Relaxed structures: I4/mcm Pt3Ge(211) on Fm-3m TiC(100)

2 cells of Pt3Ge(211) on 11 of TiC(100), with [01-1] along [01-2]; the film is strained by +2.4% and −2.5% in the plane and +0.6% along its normal. The learned potential PET-MAD placed the film on the substrate, for up to three pairs of terminations. DFT then relaxed up to 6 Å on each side of the interface, with the rest of the substrate held and the rest of the film rigid, and the same atoms of each slab alone.

The interface (66 C, 20 Ge, 60 Pt and 66 Ti atoms), relaxed in r2SCAN+rVV10:
212
Lattice="3.0589 9.1767 0 -9.1767 6.1178 0 0 0 38.4" pbc="T T F"
C -0.001 0 7.566
C -3.06 3.059 7.566
C -0.001 3.059 7.566
C -6.119 6.118 7.566
C -3.06 6.118 7.566
C -0.001 6.118 7.566
C -6.119 9.177 7.566
C -3.06 9.177 7.566
C -0.001 9.177 7.566
C -6.119 12.236 7.566
C -3.06 12.236 7.566
Ti -1.531 1.53 7.667
Ti -4.59 4.589 7.667
Ti -1.531 4.589 7.667
Ti 1.528 4.589 7.667
Ti -7.649 7.648 7.667
Ti -4.59 7.648 7.667
Ti -1.531 7.648 7.667
Ti 1.528 7.648 7.667
Ti -4.59 10.707 7.667
Ti -1.531 10.707 7.667
Ti -4.59 13.766 7.667
C -1.531 1.529 9.74
C -4.59 4.588 9.74
C -1.531 4.588 9.74
C 1.528 4.588 9.74
C -7.649 7.647 9.74
C -4.59 7.647 9.74
C -1.531 7.647 9.74
C 1.528 7.647 9.74
C -4.59 10.706 9.74
C -1.531 10.706 9.74
C -4.59 13.764 9.74
Ti -0.001 0.002 9.756
Ti -3.06 3.061 9.756
Ti -0.001 3.061 9.756
Ti -6.119 6.12 9.756
Ti -3.06 6.12 9.756
Ti -0.001 6.12 9.756
Ti -6.119 9.178 9.756
Ti -3.06 9.178 9.756
Ti -0.001 9.178 9.756
Ti -6.119 12.237 9.756
Ti -3.06 12.237 9.756
C 0 -0.001 11.893
Ti -1.53 1.532 11.9
C -3.059 3.058 11.893
C 0 3.058 11.893
Ti -4.589 4.591 11.9
Ti -1.53 4.591 11.9
Ti 1.528 4.591 11.9
C -6.118 6.117 11.893
C -3.059 6.117 11.893
C 0 6.117 11.893
Ti -7.648 7.649 11.9
Ti -4.589 7.65 11.9
Ti -1.53 7.649 11.9
Ti 1.528 7.649 11.9
C -6.118 9.176 11.893
C -3.059 9.176 11.893
C 0 9.176 11.893
Ti -4.589 10.708 11.9
Ti -1.53 10.708 11.9
C -6.118 12.235 11.893
C -3.059 12.235 11.893
Ti -4.589 13.767 11.9
Ti -0.001 6.12 14.048
Ti -6.115 12.233 14.048
Ti -0.001 0.001 14.056
C -1.531 1.53 14.061
Ti -3.059 3.057 14.057
Ti 0 3.056 14.051
C -4.589 4.588 14.06
C -1.531 4.588 14.062
Ti -6.116 6.117 14.053
Ti -3.061 6.121 14.056
C -7.648 7.648 14.056
C -4.585 7.648 14.062
C 1.528 7.649 14.066
C -1.53 7.651 14.068
Ti -6.115 9.175 14.059
Ti -3.058 9.178 14.056
Ti -0.001 9.181 14.053
C -7.644 10.707 14.057
C -4.586 10.708 14.073
C -1.531 10.707 14.072
Ti -3.057 12.234 14.059
C -4.587 13.766 14.07
Ti -1.529 1.532 16.209
C -3.059 3.059 16.225
C -0.002 3.061 16.209
Ti -4.587 4.582 16.199
Ti -1.532 4.587 16.182
C -6.121 6.111 16.211
C -3.05 6.117 16.221
C -0.003 6.121 16.209
Ti -7.65 7.643 16.193
Ti -4.583 7.65 16.204
Ti -1.524 7.652 16.201
Ti 1.533 7.65 16.178
C -6.111 9.178 16.23
C -3.056 9.181 16.246
C 0.001 9.176 16.247
C 3.053 9.168 16.236
Ti -7.643 10.701 16.183
Ti -4.586 10.713 16.208
Ti -1.532 10.708 16.212
C -6.113 12.241 16.224
C -3.062 12.232 16.244
Ti -4.584 13.767 16.197
C -1.532 1.532 18.346
Ti -3.061 3.064 18.316
Ti 0.019 3.073 18.278
C -4.577 4.569 18.326
Ti -6.124 6.118 18.278
Ti -3.036 6.115 18.299
Ti -0.017 6.103 18.265
C -7.656 7.643 18.29
C -4.576 7.638 18.311
Ti -6.118 9.169 18.331
Ti -3.055 9.17 18.33
Ti 0.014 9.183 18.319
Ti 3.054 9.175 18.349
C -7.647 10.682 18.304
Ti -6.122 12.242 18.275
Ti -3.059 12.238 18.343
C -1.522 4.605 18.378
C -1.527 7.637 18.392
C 1.535 7.635 18.395
C -4.598 10.721 18.422
C -1.532 10.71 18.375
C -4.594 13.787 18.427
Pt -4.629 7.267 20.316
Pt -7.724 7.729 20.318
Pt -7.585 10.812 20.349
Pt -1.443 1.992 20.36
Pt -4.506 4.621 20.377
Ge 1.23 7.159 20.373
Pt -1.466 10.711 20.441
Pt -1.481 4.663 20.467
Pt -7.284 4.913 20.486
Pt -1.222 7.609 20.47
Pt -4.815 11.23 20.483
Ge -3.536 9.213 21.089
Pt 2.553 8.847 21.301
Ge -2.928 12.314 21.736
Pt -5.994 8.973 21.867
Ge 0.28 9.69 21.872
Ge 0.2 5.05 22.447
Ge -3.077 4.79 22.472
Pt -6.658 12.381 22.525
Pt -5.373 6.018 22.65
Pt -1.101 3.03 22.825
Ge -8.147 7.816 22.754
Pt -2.004 9.27 22.877
Pt -0.047 7.359 23.052
Pt -4.458 10.712 23.201
Pt -3.757 2.518 23.356
Pt -5.139 14.611 23.457
Pt -2.693 6.815 23.81
Ge -4.713 8.184 23.907
Pt -7.383 10.017 23.884
Pt 1.471 9.826 24.045
Pt -3.06 12.965 24.055
Pt -2.299 4.375 24.946
Pt -6.85 7.418 24.897
Pt 1.907 7.261 25.082
Ge -5.259 12.063 25.136
Ge -0.617 8.93 25.155
Pt -2.608 10.347 25.282
Pt -0.101 2.637 25.461
Pt -4.689 5.696 25.461
Pt -0.74 6.607 25.848
Pt -5.328 9.666 25.848
Ge -0.324 0.237 26.201
Pt -2.863 2.002 26.157
Ge -4.912 3.296 26.201
Pt -7.452 5.061 26.157
Pt 1.436 4.874 26.357
Pt -3.153 7.933 26.357
Pt 0.58 8.634 27.319
Pt -4.008 11.693 27.319
Ge -0.682 3.974 27.5
Pt -2.705 5.343 27.481
Ge -5.27 7.033 27.5
Pt -7.293 8.402 27.481
Pt -1.824 10.017 27.984
Pt -6.412 13.076 27.984
Pt -0.858 1.606 28.155
Pt -5.447 4.665 28.155
Pt 0.086 6.158 28.451
Ge -1.943 7.537 28.525
Pt -4.502 9.217 28.451
Ge -6.531 10.596 28.525
Pt -3.246 2.94 28.701
Pt -7.834 5.999 28.701
Pt 0.446 3.667 29.759
Pt -4.142 6.726 29.759
Pt 0.29 9.697 29.983
Pt -4.298 12.756 29.983
Pt -1.957 5.066 30.21
Pt -6.545 8.124 30.21
Ge 2.223 7.934 30.283
Ge -2.366 10.992 30.283
Pt -2.251 8.568 30.647
Pt -6.839 11.627 30.647
Pt -0.017 1.048 30.684
Pt -4.606 4.107 30.684
Ge -1.807 2.743 30.798
Ge -6.396 5.802 30.798
Pt -0.028 7.094 30.861
Pt -4.616 10.153 30.861

The strained slab of I4/mcm Pt3Ge(211) alone (20 Ge and 60 Pt atoms), relaxed in r2SCAN+rVV10:
80
Lattice="3.0589 9.1767 0 -9.1767 6.1178 0 0 0 24" pbc="T T F"
Pt -0.938 2.142 6.808
Pt -5.526 5.201 6.808
Ge 0.921 6.53 6.8
Ge -3.667 9.589 6.8
Pt -0.825 8.366 6.994
Pt -5.413 11.425 6.994
Pt -3.167 4.043 7.152
Pt -7.756 7.101 7.152
Ge -0.191 10.711 7.276
Ge -4.779 13.77 7.276
Pt 1.061 4.177 7.457
Pt -3.527 7.236 7.457
Pt 2.023 8.649 7.615
Pt -2.566 11.708 7.615
Pt -1.251 5.739 7.888
Pt -5.839 8.798 7.888
Pt -2.375 9.307 9.005
Pt -6.964 12.367 9.005
Pt -1.105 3.23 9.141
Pt -5.694 6.289 9.141
Ge -3.815 4.683 9.356
Ge -8.403 7.742 9.356
Pt -0.06 7.777 9.523
Pt -4.649 10.836 9.523
Pt -0.601 11.359 9.705
Pt -5.189 14.418 9.705
Ge -0.087 5.322 10.118
Pt -2.732 6.846 10.135
Ge -4.675 8.381 10.118
Pt -7.321 9.905 10.135
Pt 1.619 9.831 10.259
Pt -2.969 12.89 10.259
Pt -2.254 4.369 11.315
Pt -6.843 7.428 11.315
Pt 1.919 7.295 11.507
Ge -0.657 9.023 11.512
Pt -2.669 10.354 11.506
Ge -5.245 12.082 11.512
Pt -0.106 2.627 11.795
Pt -4.694 5.686 11.795
Pt -0.745 6.596 12.182
Pt -5.333 9.655 12.182
Ge -0.328 0.227 12.535
Pt -2.868 1.991 12.491
Ge -4.917 3.286 12.535
Pt -7.456 5.05 12.491
Pt 1.431 4.863 12.691
Pt -3.158 7.922 12.691
Pt 0.575 8.624 13.653
Pt -4.013 11.683 13.653
Ge -0.686 3.964 13.834
Pt -2.71 5.332 13.815
Ge -5.275 7.022 13.834
Pt -7.298 8.391 13.815
Pt -1.829 10.007 14.318
Pt -6.417 13.065 14.318
Pt -0.863 1.595 14.489
Pt -5.451 4.654 14.489
Pt 0.081 6.147 14.785
Pt -4.507 9.207 14.785
Ge -1.947 7.526 14.859
Ge -6.536 10.585 14.859
Pt -3.251 2.929 15.035
Pt -7.839 5.988 15.035
Pt 0.441 3.657 16.093
Pt -4.147 6.716 16.093
Pt 0.286 9.686 16.317
Pt -4.303 12.745 16.317
Pt -1.962 5.055 16.544
Pt -6.55 8.114 16.544
Ge 2.218 7.923 16.617
Ge -2.37 10.982 16.617
Pt -0.022 1.038 17.018
Pt -4.61 4.097 17.018
Pt -2.256 8.558 16.981
Pt -6.844 11.617 16.981
Ge -1.812 2.733 17.132
Ge -6.401 5.792 17.132
Pt -0.033 7.083 17.195
Pt -4.621 10.142 17.195
